Relaxed crystal structures

BaNiO2 (P3121), relaxed in r2SCAN+U:
{"group": "P3_121", "cell": {"a": 5.831, "c": 6.784}, "sites": [["Ni", "3a", 0.4101, 0, "1/3"], ["Ba", "3b", 0.349, 0, "5/6"], ["O", "6c", 0.4327, 0.3041, 0.2022]]}

K2Ni2O3 (I213), relaxed in r2SCAN+U:
{"group": "I2_13", "cell": {"a": 8.161}, "sites": [["Ni", "8a", 0.2024, 0.2024, 0.2024], ["K", "8a", 0.4939, 0.4939, 0.4939], ["O", "12b", 0.2922, 0, 0.25]]}

Ni(NO3)2 (Pa-3), relaxed in r2SCAN+U:
{"group": "Pa-3", "cell": {"a": 7.409}, "sites": [["Ni", "4a", 0, 0, 0], ["N", "8c", 0.3222, 0.3222, 0.3222], ["O", "24d", 0.3181, 0.4429, 0.2048]]}

Ni(IO3)2 (P3), relaxed in r2SCAN+U:
{"group": "P3", "cell": {"a": 5.537, "c": 4.829}, "sites": [["Ni", "1a", 0, 0, 0.088], ["I", "1b", "1/3", "2/3", 0.0401], ["I", "1c", "2/3", "1/3", 0.5057], ["O", "3d", 0.248, 0.3467, 0.8527], ["O", "3d", 0.7316, 0.6462, 0.321]]}

SmNiO3 (R-3), relaxed in r2SCAN+U:
{"group": "R-3", "cell": {"a": 5.436, "c": 12.666}, "sites": [["Sm", "6c", 0, 0, 0.2515], ["Ni", "3a", 0, 0, 0], ["Ni", "3b", 0, 0, 0.5], ["O", "18f", 0.5702, 0.9901, 0.2497]]}

SmNiO3 (R-3), relaxed in HSE06:
{"group": "R-3", "cell": {"a": 5.428, "c": 12.638}, "sites": [["Sm", "6c", 0, 0, 0.2527], ["Ni", "3a", 0, 0, 0], ["Ni", "3b", 0, 0, 0.5], ["O", "18f", 0.5674, 0.9822, 0.2492]]}

SmCoO3 (R-3c), no spin, relaxed in r2SCAN+U:
{"group": "R-3c", "cell": {"a": 5.369, "c": 12.582}, "sites": [["Sm", "6a", 0, 0, 0.25], ["Co", "6b", 0, 0, 0], ["O", "18e", 0.4277, 0, 0.25]]}

Nd2NiO4 (Immm), relaxed in r2SCAN+U:
{"group": "Immm", "cell": {"a": 3.9, "b": 4.064, "c": 12.187}, "sites": [["Nd", "4i", 0, 0, 0.351], ["Ni", "2a", 0, 0, 0], ["O", "2b", 0, 0.5, 0.5], ["O", "2d", 0.5, 0, 0.5], ["O", "4j", 0.5, 0, 0.2451]]}
